Relaxed structures: BaTiO3/K0.5Na0.5NbO3 on KSbO3(001)

Each layer is strained to the substrate's lattice, and an alloy is one ordered cell. In a superlattice, the layers' middles were held while the interfaces relaxed.

A superlattice of the two layers (Ba11K7Na6Nb13O72Ti11), relaxed in r2SCAN:
120
Lattice="5.606 0 0 0 5.606 0 0 0 47.9245" pbc="T T T"
O 1.422 1.399 0.004
O 4.253 1.397 0.002
O 1.422 4.206 0.004
O 4.253 4.208 0.003
Ba 2.809 0 2.017
O 5.598 0 2.046
Ba 0 2.803 2.014
O 2.805 2.802 1.987
Ti 0.08 0 3.978
O 1.362 1.394 4.019
O 4.154 1.418 4.022
O 1.362 4.212 4.019
O 4.155 4.187 4.021
Ti 2.88 2.803 4.055
Ba 2.814 0 6.035
Ba 0.013 2.803 6.034
O 2.793 2.803 6.023
O 5.596 0 6.051
Ti 0 0 8.032
O 1.402 1.402 8.032
O 4.205 1.401 8.032
Ti 2.803 2.803 8.032
O 1.401 4.205 8.032
O 4.204 4.204 8.032
O 0 0 10.041
Ba 2.803 0 10.041
Ba 0 2.803 10.041
O 2.803 2.803 10.041
Ti 0 0 12.049
O 1.402 1.402 12.049
O 4.205 1.401 12.049
Ti 2.803 2.803 12.049
O 1.401 4.205 12.049
O 4.204 4.204 12.049
O 0 0 14.057
Ba 2.803 0 14.057
Ba 0 2.803 14.057
O 2.803 2.803 14.057
O 1.413 1.449 16.063
O 4.192 1.449 16.063
Ti 2.805 2.725 16.06
O 1.39 4.255 16.064
O 4.216 4.254 16.063
Ti 0.001 5.528 16.055
Ba 2.804 0.009 18.093
Ba 0.002 2.809 18.064
O 2.804 2.802 18.072
O 5.605 5.605 18.075
Ti 0.003 0.103 20.051
O 1.374 1.356 20.073
O 4.233 1.36 20.073
Ti 2.808 2.907 20.058
O 1.411 4.143 20.067
O 4.197 4.14 20.07
K 2.822 0.016 22.014
Ba 0.021 2.819 22.009
O 2.792 2.792 22.121
O 5.6 5.594 22.124
Nb 0.08 0.006 24.087
O 1.351 1.425 24.11
O 4.185 1.404 24.105
Nb 2.886 2.807 24.09
O 1.346 4.171 24.114
O 4.181 4.2 24.105
K 2.851 0 26.084
Na 0.207 2.82 26.144
O 2.739 2.8 26.087
O 5.588 5.601 26.086
Nb 0.115 0.003 28.058
O 1.343 1.437 28.068
O 4.173 1.388 28.067
Nb 2.929 2.802 28.061
O 1.368 4.193 28.065
O 4.198 4.189 28.065
O 2.76 2.804 30.045
O 5.596 5.602 30.05
Na 0.133 2.809 30.068
K 2.831 5.605 30.053
Nb 0 0 32.026
O 1.389 1.414 32.023
O 4.216 1.413 32.026
Nb 2.803 2.803 32.026
O 1.39 4.193 32.026
O 4.217 4.192 32.029
O 0.002 0.002 34.013
K 2.803 0 34.013
Na 0 2.803 34.013
O 2.801 2.801 34.013
Nb 0 0 36
O 1.389 1.414 36.003
O 4.216 1.413 36.001
Nb 2.803 2.803 36
O 1.39 4.193 36
O 4.217 4.192 35.998
K 2.803 0 37.988
Na 0 2.803 37.988
O 2.805 2.805 37.988
O 5.604 5.604 37.988
O 1.423 1.406 39.969
O 4.249 1.424 39.975
Nb 2.709 2.803 39.955
O 1.429 4.206 39.971
O 4.255 4.175 39.977
Nb 5.514 5.605 39.983
O 0.008 0.001 41.958
K 2.807 0 41.955
Na 0.023 2.801 41.955
O 2.796 2.802 41.956
O 1.358 1.428 43.947
O 4.186 1.4 43.937
Nb 2.912 2.803 43.91
O 1.362 4.182 43.946
O 4.19 4.203 43.936
Nb 0.105 0 43.963
K 2.817 0 45.936
Na 0.037 2.804 45.94
O 2.802 2.803 45.916
O 5.604 5.605 45.935
Ti 5.531 0 47.824
Nb 2.746 2.803 47.859
